Relaxed structures from a DFT study of Cu on Ga's site in InGaAs2 (P-4m2)

They can include metastable forms and reference structures, such as a clean host or a free molecule. Learned potentials proposed many of the starting structures, and made any amorphous part.

A periodic cell (As128CuGa63In64, charge -2), relaxed in DD-r2SCAN (8% exact exchange):
256
Lattice="-16.578 0 11.8196 16.578 0 11.8196 0 16.578 -11.8196" pbc="T T T"
As 0.013 14.523 -10.219
Ga -2.055 14.524 -8.865
Ga 2.071 14.537 -8.801
In 0.066 16.56 -5.954
In 4.077 16.56 -5.954
In 0.001 8.282 -5.902
In -4.138 12.436 -5.912
In 0.006 12.436 -5.903
In 4.137 12.436 -5.903
As 0.002 6.213 -4.306
As -4.145 10.362 -4.316
As -0.001 10.358 -4.311
As 4.144 10.358 -4.311
As -8.285 14.503 -4.319
As -4.14 14.509 -4.319
As -0.005 14.509 -4.312
As 4.148 14.509 -4.312
As 8.283 14.509 -4.319
Ga -6.218 10.361 -2.955
Ga -10.356 14.512 -2.954
Ga -6.21 14.507 -2.96
Ga -2.066 14.5 -2.956
Ga 2.071 14.497 -2.961
Ga 6.209 14.5 -2.956
Ga 10.353 14.507 -2.96
Ga 2.071 6.192 -2.928
Ga 2.071 10.349 -2.946
Ga -2.072 10.354 -2.95
Ga 6.215 10.354 -2.95
As -2.069 8.284 -1.59
As 2.071 8.28 -1.585
As -6.218 12.434 -1.594
As -2.075 12.429 -1.59
As 2.071 12.427 -1.591
As 6.218 12.428 -1.59
As -10.366 16.574 -1.597
In -0.019 0.067 0.045
In -0.019 4.078 0.045
In -8.289 8.292 0.003
In -4.143 8.282 0.003
In 0.001 8.265 0.017
In 4.142 8.264 0.017
In 8.286 8.281 0.003
In -8.292 12.441 0.003
In -4.146 12.43 0.003
In -0.001 12.427 0.003
In 4.144 12.427 0.003
In 8.289 12.43 0.003
In 12.435 12.441 0.003
In -12.436 12.458 0.017
As -4.164 2.072 1.593
As -8.291 6.215 1.593
As -4.14 6.211 1.595
As 0.013 6.2 1.601
As 4.13 6.2 1.601
As 8.283 6.211 1.595
As -12.436 10.365 1.596
As -8.292 10.365 1.597
As -4.144 10.358 1.597
As 0.001 10.357 1.596
As 4.142 10.357 1.596
As 8.286 10.358 1.597
As 12.434 10.365 1.597
As -12.448 14.523 1.601
As -8.295 14.512 1.595
As -4.144 14.508 1.593
As 0 14.508 1.592
As 4.143 14.508 1.592
As 8.287 14.508 1.593
As 12.438 14.512 1.595
As 0.058 2.072 1.665
As 4.085 2.072 1.665
Ga -2.041 2.072 2.892
Cu 2.071 2.072 2.955
Ga -6.212 6.212 2.95
Ga -2.055 6.199 2.955
Ga 2.071 6.185 3.018
Ga 6.198 6.199 2.955
Ga -14.507 10.354 2.965
Ga -10.367 10.366 2.96
Ga -6.218 10.361 2.955
Ga -2.068 10.356 2.96
Ga 2.071 10.369 2.965
Ga 6.211 10.356 2.96
Ga 10.36 10.361 2.955
Ga 14.51 10.367 2.96
Ga -10.38 14.524 2.955
Ga -6.223 14.511 2.95
Ga -2.071 14.507 2.955
Ga 2.071 14.514 2.957
Ga 6.214 14.507 2.955
Ga 10.366 14.511 2.95
As 2.071 0.059 4.245
As 2.071 4.086 4.245
As -2.056 0.014 4.309
As -6.213 4.143 4.315
As -2.056 4.131 4.309
As 6.199 4.131 4.309
As -10.364 8.288 4.317
As -6.214 8.287 4.313
As -2.067 8.284 4.315
As 2.071 8.308 4.317
As 6.21 8.284 4.316
As 10.357 8.287 4.313
As -14.507 12.415 4.317
As -10.368 12.439 4.315
As -6.221 12.435 4.313
As -2.071 12.434 4.317
As 2.071 12.446 4.318
As 6.214 12.434 4.317
As 10.364 12.435 4.313
As 14.511 12.439 4.316
In -8.283 0 5.908
In -4.121 0.002 5.893
In 8.264 0.002 5.894
In -12.434 4.14 5.92
In -8.283 4.145 5.907
In -4.121 4.143 5.893
In 8.264 4.143 5.894
In 12.426 4.145 5.908
In 0.066 4.163 5.865
In 4.077 4.163 5.865
In -12.436 8.282 5.917
In -8.287 8.29 5.907
In -4.138 8.287 5.908
In 0.006 8.287 5.916
In 4.137 8.287 5.916
In 8.281 8.286 5.908
In 12.429 8.29 5.907
In -8.297 12.436 5.908
In -4.149 12.433 5.907
In 0.001 12.44 5.918
In 4.142 12.44 5.918
In 8.291 12.433 5.907
As -12.436 2.072 7.517
As -8.284 2.072 7.501
As -4.136 2.072 7.495
As 0.006 2.072 7.466
As 4.137 2.072 7.466
As 8.279 2.072 7.495
As 12.426 2.072 7.501
As -12.437 6.213 7.514
As -8.285 6.219 7.501
As -4.14 6.213 7.501
As -0.005 6.213 7.507
As 4.148 6.213 7.507
As 8.283 6.213 7.501
As 12.428 6.219 7.501
As -8.29 10.362 7.504
As -4.145 10.361 7.504
As -0.001 10.365 7.508
As 4.144 10.365 7.508
As 8.288 10.361 7.504
As -4.15 14.503 7.501
As 0.002 14.51 7.514
As 4.141 14.51 7.514
Ga -2.048 2.072 8.838
Ga 2.071 2.072 8.83
Ga 6.191 2.072 8.838
Ga -14.506 2.072 8.9
Ga -10.354 2.072 8.871
Ga -6.205 2.072 8.856
Ga 10.348 2.072 8.856
Ga 14.497 2.072 8.871
Ga -10.356 6.21 8.866
Ga -6.21 6.216 8.86
Ga -2.066 6.223 8.864
Ga 2.071 6.225 8.859
Ga 6.209 6.222 8.864
Ga 10.353 6.216 8.86
Ga 14.499 6.21 8.866
Ga -6.218 10.361 8.865
Ga -2.072 10.369 8.87
Ga 2.071 10.374 8.874
Ga 6.215 10.369 8.87
Ga -2.079 14.512 8.866
Ga 2.071 14.531 8.892
As -6.214 0 10.221
As -2.069 0.003 10.216
As 2.071 0.002 10.213
As 6.212 0.003 10.216
As 10.357 0 10.222
As -10.365 4.149 10.223
As -6.214 4.145 10.221
As -2.069 4.142 10.216
As 2.071 4.143 10.213
As 6.212 4.142 10.216
As 10.357 4.145 10.222
As 14.508 4.149 10.223
As -10.366 8.284 10.229
As -6.218 8.288 10.226
As -2.075 8.294 10.229
As 2.071 8.295 10.229
As 6.218 8.294 10.229
As 10.361 8.288 10.226
As -6.217 12.434 10.226
As -2.07 12.438 10.229
As 2.071 12.442 10.234
As 6.212 12.438 10.229
As -2.07 16.574 10.223
As -14.506 4.138 10.264
In -8.292 0.007 11.813
In -4.139 0.002 11.812
In 0.004 0 11.809
In 4.139 0 11.809
In 8.281 0.002 11.812
In 12.435 0.007 11.814
In -8.292 4.137 11.814
In -4.138 4.143 11.812
In 0.004 4.145 11.809
In 4.139 4.145 11.809
In 8.281 4.143 11.812
In 12.435 4.137 11.814
In -4.146 8.292 11.823
In -0.001 8.295 11.822
In 4.144 8.295 11.822
In 0.001 12.458 11.836
In -12.416 0.067 11.864
In -12.416 4.078 11.865
As -8.271 2.072 13.413
As -4.133 2.072 13.412
As 0.004 2.072 13.409
As 4.139 2.072 13.409
As 8.276 2.072 13.412
As -4.144 6.215 13.413
As 0 6.215 13.411
As 4.143 6.215 13.411
As 0.001 10.365 13.415
Ga -10.393 2.072 14.711
Ga -6.21 2.072 14.765
Ga -2.065 2.072 14.773
Ga 2.071 2.072 14.775
Ga 6.208 2.072 14.773
Ga 10.353 2.072 14.765
Ga -6.223 6.212 14.77
Ga -2.071 6.215 14.775
Ga 2.071 6.209 14.777
Ga 6.214 6.215 14.775
As -10.379 0.014 16.129
As -6.222 0.002 16.134
As -2.071 0.001 16.138
As 2.071 0.005 16.14
As 6.214 0.001 16.138
As 10.364 0.002 16.134
As -6.222 4.143 16.134
As -2.071 4.144 16.138
As 2.071 4.14 16.14
As 6.214 4.144 16.138
As -2.071 8.288 16.137
As 2.071 8.277 16.138
In -4.152 0 17.727
In -0.001 0.005 17.74
In 4.144 0.005 17.74
In -0.001 4.14 17.74
As 0.001 2.072 19.337
As 2.071 0.007 22.083

A periodic cell (As128CuGa63In64, charge -1, net moment 1 μB), relaxed in r2SCAN:
256
Lattice="-16.6121 0 11.8449 16.6121 0 11.8449 0 16.6121 -11.8449" pbc="T T T"
As 0.005 14.53 -10.238
Ga -2.072 14.541 -8.883
Ga 2.076 14.518 -8.843
In 0.047 16.606 -5.99
In 4.105 16.606 -5.99
In 0.002 8.295 -5.913
In 0.001 12.455 -5.92
In 4.151 12.455 -5.92
In -4.148 16.61 -5.931
As 0.005 6.222 -4.307
As -4.154 10.382 -4.324
As -0.001 10.377 -4.32
As 4.153 10.377 -4.32
As -8.31 14.538 -4.318
As -4.154 14.535 -4.327
As 0.001 14.546 -4.343
As 4.15 14.546 -4.343
As 8.306 14.535 -4.327
Ga -6.23 10.383 -2.961
Ga -2.078 10.38 -2.959
Ga 2.076 10.377 -2.956
Ga 6.229 10.38 -2.959
Ga -6.227 14.535 -2.963
Ga -2.07 14.539 -2.974
Ga 2.076 14.536 -2.979
Ga 6.222 14.539 -2.974
Ga 10.379 14.535 -2.963
Ga -2.074 6.222 -2.948
Ga 2.076 6.209 -2.927
Ga -10.386 14.543 -2.948
As -2.078 8.307 -1.594
As 2.076 8.304 -1.589
As -6.229 12.459 -1.598
As -2.075 12.463 -1.604
As 2.076 12.462 -1.604
As 6.227 12.463 -1.604
In -4.155 8.304 0.003
In -0.003 8.301 0.009
In 4.155 8.301 0.009
In 8.307 8.305 0.003
In -12.457 12.464 0.009
In -8.305 12.461 0.003
In -4.15 12.461 -0.002
In 0.001 12.462 -0.003
In 4.151 12.462 -0.003
In 8.302 12.461 -0.002
In 12.457 12.461 0.003
In -0.007 0.047 0.068
In -0.007 4.106 0.068
In 4.159 4.106 0.068
As -4.191 2.077 1.594
As -8.313 6.226 1.596
As -4.156 6.229 1.6
As 0.005 6.235 1.607
As 4.147 6.235 1.607
As 8.308 6.229 1.6
As -12.461 10.376 1.598
As -8.309 10.38 1.6
As -4.152 10.385 1.6
As 0 10.389 1.598
As 4.152 10.389 1.598
As 8.303 10.385 1.6
As 12.461 10.38 1.6
As -12.465 14.53 1.607
As -8.304 14.536 1.6
As -4.147 14.54 1.596
As 0.002 14.542 1.594
As 4.15 14.542 1.594
As 8.299 14.54 1.596
As 12.456 14.536 1.6
As 0.025 2.077 1.706
As 4.127 2.077 1.706
Ga -2.095 2.077 2.921
Cu 2.076 2.077 2.961
Ga -6.234 6.226 2.958
Ga -2.072 6.225 2.961
Ga 2.076 6.247 3.002
Ga 6.224 6.225 2.961
Ga -10.387 10.379 2.965
Ga -6.23 10.383 2.961
Ga -2.073 10.386 2.965
Ga 2.076 10.405 2.966
Ga 6.225 10.386 2.965
Ga 10.382 10.383 2.961
Ga 14.539 10.379 2.965
Ga -10.388 14.541 2.961
Ga -6.227 14.539 2.958
Ga -2.072 14.541 2.961
Ga 2.076 14.549 2.962
Ga 6.224 14.541 2.961
Ga 10.379 14.539 2.958
As 2.076 0.026 4.217
As 2.076 4.127 4.217
As -2.082 0.006 4.316
As -2.082 4.147 4.316
As 6.234 4.147 4.316
As -6.237 4.152 4.325
As -10.387 8.3 4.327
As -6.232 8.304 4.323
As -2.076 8.309 4.323
As 2.076 8.343 4.329
As 6.228 8.309 4.323
As 10.384 8.304 4.323
As -14.536 12.422 4.329
As -10.384 12.457 4.323
As -6.228 12.461 4.323
As -2.073 12.466 4.327
As 2.076 12.479 4.329
As 6.225 12.466 4.327
As 10.38 12.461 4.323
As 14.536 12.457 4.323
In -8.31 0.001 5.926
In -12.462 4.147 5.936
In -8.31 4.152 5.926
In -4.148 4.155 5.914
In 0.047 4.16 5.855
In 4.105 4.16 5.855
In 8.3 4.155 5.914
In 12.462 4.152 5.926
In -12.462 8.295 5.932
In -8.308 8.302 5.925
In -4.152 8.307 5.92
In 0.001 8.31 5.925
In 4.151 8.31 5.925
In 8.304 8.307 5.92
In 12.46 8.302 5.925
In -8.308 12.458 5.92
In -4.152 12.463 5.925
In 0.002 12.47 5.932
In 4.15 12.47 5.932
In 8.304 12.463 5.925
In 12.46 12.458 5.92
In -8.312 16.61 5.914
As -12.465 2.077 7.542
As -8.31 2.077 7.527
As -4.152 2.077 7.512
As 0.009 2.077 7.469
As 4.143 2.077 7.469
As 8.304 2.077 7.512
As 12.461 2.077 7.527
As -12.465 6.222 7.538
As -8.31 6.227 7.527
As -4.154 6.23 7.517
As 0.001 6.219 7.502
As 4.15 6.219 7.502
As 8.306 6.23 7.517
As 12.462 6.227 7.527
As -8.306 10.382 7.521
As -4.154 10.384 7.521
As -0.001 10.388 7.525
As 4.153 10.388 7.525
As 8.306 10.384 7.521
As -4.15 14.538 7.527
As 0.005 14.543 7.538
As 4.147 14.543 7.538
Ga -2.057 2.077 8.85
Ga 2.076 2.077 8.842
Ga 6.209 2.077 8.85
Ga -14.536 2.077 8.925
Ga -10.383 2.077 8.902
Ga -6.224 2.077 8.879
Ga 10.376 2.077 8.879
Ga 14.535 2.077 8.902
Ga -10.386 6.222 8.897
Ga -6.227 6.23 8.882
Ga -2.07 6.227 8.871
Ga 2.076 6.229 8.866
Ga 6.222 6.227 8.871
Ga 10.379 6.23 8.882
Ga -6.23 10.383 8.884
Ga -2.078 10.385 8.886
Ga 2.076 10.388 8.889
Ga 6.229 10.385 8.886
Ga -2.074 14.543 8.897
Ga 2.076 14.556 8.918
As -6.225 -0.001 10.243
As -2.07 0.005 10.23
As 2.076 0.005 10.226
As 6.222 0.005 10.23
As 10.377 -0.001 10.243
As -2.07 4.148 10.23
As 2.076 4.148 10.226
As 6.222 4.148 10.23
As -6.225 4.154 10.243
As 10.377 4.154 10.243
As -6.229 8.307 10.247
As -2.075 8.303 10.241
As 2.076 8.303 10.24
As 6.227 8.303 10.241
As 10.381 8.307 10.247
As -6.231 12.459 10.247
As -10.394 0.002 10.266
As -14.536 4.143 10.299
As -10.394 4.151 10.266
As 14.546 4.151 10.266
As -10.382 8.307 10.25
As -2.078 12.459 10.25
As 2.076 12.461 10.256
As 6.23 12.459 10.25
In -8.302 0.001 11.843
In -4.143 0.002 11.836
In 0.005 0.002 11.831
In 4.147 0.002 11.831
In 8.295 0.002 11.836
In 12.454 0.001 11.843
In -8.302 4.152 11.843
In -4.143 4.151 11.836
In 0.005 4.151 11.831
In 4.147 4.151 11.831
In 8.295 4.151 11.836
In 12.454 4.152 11.843
In -4.15 8.304 11.843
In 0.001 8.303 11.842
In 4.151 8.303 11.842
In 8.302 8.304 11.843
In -12.453 0.047 11.913
In -0.003 12.464 11.854
As -8.27 2.077 13.439
As -4.134 2.077 13.439
As 0.006 2.077 13.437
As 4.146 2.077 13.437
As 8.286 2.077 13.439
As -4.147 6.226 13.441
As 0.002 6.223 13.439
As 4.15 6.223 13.439
As 0 10.376 13.443
Ga -10.366 2.077 14.766
Ga -6.208 2.077 14.802
Ga -2.064 2.077 14.805
Ga 2.076 2.077 14.806
Ga 6.216 2.077 14.805
Ga 10.36 2.077 14.802
Ga -6.227 6.226 14.803
Ga -2.072 6.224 14.806
Ga 2.076 6.217 14.807
Ga 6.224 6.224 14.806
Ga 2.076 10.36 14.811
As -10.378 0.006 16.16
As -6.223 0.001 16.17
As -2.07 0.003 16.174
As 2.076 0.007 16.176
As 6.222 0.003 16.174
As 10.375 0.001 16.17
As 2.076 4.146 16.176
As -6.223 4.152 16.169
As -2.07 4.15 16.174
As 6.222 4.15 16.174
As -2.073 8.3 16.172
As 2.076 8.286 16.173
In -4.151 0.001 17.771
In 0.002 0.006 17.781
In 4.15 0.006 17.781
In 0.002 4.147 17.781
As 0.004 2.077 19.387
As -2.066 0.002 22.111
As 2.076 0.01 22.144

A periodic cell (As128CuGa63In64, charge -2), relaxed in r2SCAN:
256
Lattice="-16.6121 0 11.8449 16.6121 0 11.8449 0 16.6121 -11.8449" pbc="T T T"
As 0.013 14.554 -10.24
Ga -2.059 14.554 -8.883
Ga 2.076 14.569 -8.82
In 0.067 16.594 -5.967
In 4.084 16.594 -5.967
In 0.001 8.299 -5.915
In -4.146 12.462 -5.925
In 0.006 12.461 -5.916
In 4.145 12.461 -5.916
As 0.002 6.226 -4.314
As -4.153 10.383 -4.324
As -0.001 10.379 -4.319
As 4.152 10.379 -4.319
As -8.302 14.534 -4.327
As -4.148 14.539 -4.327
As -0.004 14.54 -4.321
As 4.156 14.54 -4.321
As 8.3 14.539 -4.327
Ga -6.23 10.383 -2.961
Ga -2.076 10.375 -2.956
Ga 2.076 10.37 -2.952
Ga 6.228 10.375 -2.956
Ga -10.378 14.543 -2.96
Ga -6.222 14.537 -2.966
Ga -2.07 14.53 -2.962
Ga 2.076 14.527 -2.967
Ga 6.222 14.53 -2.962
Ga 10.374 14.537 -2.966
Ga 2.076 6.205 -2.934
As -2.074 8.301 -1.594
As 2.076 8.297 -1.589
As -6.231 12.46 -1.598
As -2.079 12.454 -1.595
As 2.076 12.453 -1.595
As 6.231 12.454 -1.595
As -10.388 16.609 -1.601
In -0.019 0.068 0.045
In -0.019 4.085 0.045
In -8.306 8.309 0.003
In -4.151 8.299 0.003
In 0.001 8.281 0.017
In 4.151 8.281 0.017
In 8.303 8.299 0.003
In -12.461 12.484 0.017
In -8.309 12.467 0.003
In -4.154 12.456 0.003
In -0.001 12.452 0.003
In 4.152 12.452 0.003
In 8.306 12.456 0.003
In 12.461 12.467 0.003
As -4.17 2.077 1.597
As -8.308 6.228 1.597
As -4.148 6.223 1.599
As 0.013 6.211 1.605
As 4.138 6.212 1.605
As 8.3 6.223 1.599
As -12.462 10.387 1.6
As -8.309 10.386 1.602
As -4.152 10.379 1.602
As 0.001 10.378 1.6
As 4.15 10.378 1.6
As 8.303 10.379 1.602
As 12.46 10.386 1.602
As -8.313 14.542 1.599
As -4.153 14.538 1.597
As 0 14.538 1.596
As 4.151 14.538 1.596
As 8.304 14.538 1.597
As 12.464 14.542 1.599
As -12.474 14.554 1.605
As 0.065 2.077 1.674
As 4.087 2.077 1.674
Ga -2.044 2.077 2.898
Cu 2.076 2.077 2.961
Ga -6.225 6.225 2.956
Ga -2.059 6.212 2.961
Ga 2.076 6.196 3.025
Ga 6.211 6.212 2.961
Ga -14.536 10.376 2.972
Ga -10.389 10.388 2.967
Ga -6.23 10.383 2.961
Ga -2.072 10.378 2.967
Ga 2.076 10.39 2.972
Ga 6.224 10.377 2.967
Ga 10.382 10.383 2.962
Ga 14.54 10.388 2.967
Ga -6.236 14.541 2.956
Ga -2.076 14.537 2.962
Ga 2.076 14.543 2.964
Ga 6.227 14.537 2.962
Ga 10.387 14.541 2.956
Ga -10.401 14.554 2.961
As 2.076 0.066 4.249
As 2.076 4.087 4.249
As -2.059 0.014 4.317
As -2.059 4.139 4.317
As 6.211 4.139 4.318
As -6.226 4.151 4.323
As -10.386 8.305 4.325
As -6.227 8.304 4.321
As -2.071 8.3 4.324
As 2.076 8.323 4.326
As 6.223 8.3 4.324
As 10.378 8.304 4.321
As -14.536 12.443 4.326
As -10.39 12.465 4.324
As -6.234 12.461 4.321
As -2.075 12.46 4.326
As 2.076 12.471 4.327
As 6.227 12.46 4.326
As 10.385 12.461 4.321
As 14.541 12.465 4.324
In -8.3 0 5.92
In -4.129 0.002 5.906
In 8.28 0.002 5.906
In -12.459 4.149 5.933
In -8.3 4.153 5.92
In -4.129 4.152 5.906
In 0.067 4.171 5.878
In 4.084 4.171 5.878
In 8.28 4.152 5.906
In 12.451 4.153 5.92
In -12.462 8.299 5.93
In -8.304 8.307 5.92
In -4.146 8.304 5.92
In 0.006 8.304 5.929
In 4.145 8.304 5.929
In 8.298 8.304 5.92
In 12.455 8.307 5.92
In -8.314 12.462 5.92
In -4.157 12.459 5.92
In 0.001 12.466 5.93
In 4.151 12.466 5.93
In 8.309 12.459 5.92
As -12.462 2.077 7.534
As -8.3 2.077 7.518
As -4.144 2.077 7.512
As 0.006 2.077 7.482
As 4.145 2.077 7.483
As 8.296 2.077 7.512
As 12.452 2.077 7.518
As -12.462 6.226 7.531
As -8.302 6.232 7.518
As -4.149 6.226 7.517
As -0.004 6.225 7.524
As 4.156 6.225 7.524
As 8.3 6.226 7.517
As 12.453 6.232 7.518
As -8.308 10.383 7.521
As -4.153 10.382 7.521
As -0.001 10.386 7.526
As 4.152 10.386 7.526
As 8.305 10.382 7.521
As -4.159 14.534 7.518
As 0.002 14.54 7.531
As 4.15 14.54 7.531
Ga 2.076 2.077 8.849
Ga -14.536 2.077 8.919
Ga -10.375 2.077 8.889
Ga -6.217 2.077 8.875
Ga -2.052 2.077 8.857
Ga 6.204 2.077 8.857
Ga 10.369 2.077 8.875
Ga 14.526 2.077 8.889
Ga -10.378 6.223 8.885
Ga -6.222 6.229 8.879
Ga -2.07 6.235 8.883
Ga 2.076 6.238 8.878
Ga 6.222 6.235 8.883
Ga 10.374 6.229 8.879
Ga 14.529 6.223 8.885
Ga -6.23 10.383 8.884
Ga -2.076 10.391 8.889
Ga 2.076 10.395 8.893
Ga 6.228 10.39 8.889
Ga -2.083 14.543 8.885
Ga 2.076 14.561 8.911
As -6.226 0 10.242
As -2.073 0.003 10.237
As 2.076 0.002 10.234
As 6.225 0.002 10.237
As 10.378 0 10.242
As -10.388 4.156 10.244
As -6.227 4.153 10.242
As -2.073 4.151 10.237
As 2.076 4.151 10.234
As 6.225 4.151 10.237
As 10.378 4.153 10.242
As 14.539 4.156 10.244
As -6.231 8.306 10.247
As -2.079 8.311 10.25
As 2.076 8.313 10.25
As 6.231 8.311 10.25
As 10.382 8.305 10.247
As -6.23 12.46 10.247
As -2.073 16.609 10.244
As -14.536 4.146 10.285
As -10.387 8.301 10.25
As -2.074 12.465 10.25
As 2.076 12.469 10.256
As 6.225 12.465 10.25
In -8.309 0.007 11.838
In -4.147 0.002 11.837
In 0.004 0 11.835
In 4.148 0 11.835
In 8.298 0.002 11.838
In 12.461 0.007 11.839
In -8.309 4.146 11.838
In 12.461 4.146 11.838
In -4.147 4.152 11.837
In 0.004 4.154 11.835
In 4.148 4.154 11.835
In 8.298 4.151 11.838
In -4.154 8.309 11.848
In -0.001 8.313 11.848
In 4.152 8.313 11.848
In -12.442 0.068 11.89
In -12.442 4.085 11.89
In 0.001 12.484 11.862
As -8.29 2.077 13.442
As -4.142 2.077 13.441
As 0.004 2.077 13.439
As 4.148 2.077 13.439
As 8.293 2.077 13.441
As -4.153 6.228 13.442
As 0 6.228 13.441
As 4.151 6.228 13.441
As 0.001 10.387 13.445
Ga -10.417 2.077 14.743
Ga -6.224 2.077 14.796
Ga -2.07 2.077 14.804
Ga 2.076 2.077 14.806
Ga 6.221 2.077 14.804
Ga 10.375 2.077 14.796
Ga -6.236 6.224 14.801
Ga -2.076 6.228 14.806
Ga 2.076 6.222 14.808
Ga 6.227 6.228 14.806
As -10.402 0.014 16.162
As -6.235 0.002 16.167
As -2.076 0.001 16.172
As 2.076 0.005 16.174
As 6.227 0.001 16.172
As 10.386 0.002 16.167
As 2.076 4.149 16.174
As -6.235 4.151 16.167
As -2.075 4.152 16.172
As 6.227 4.152 16.172
As -2.075 8.305 16.17
As 2.076 8.294 16.172
In -4.161 0 17.765
In -0.001 0.005 17.778
In 4.153 0.005 17.778
In -0.001 4.149 17.778
As 0.001 2.077 19.379
As 2.076 0.007 22.13
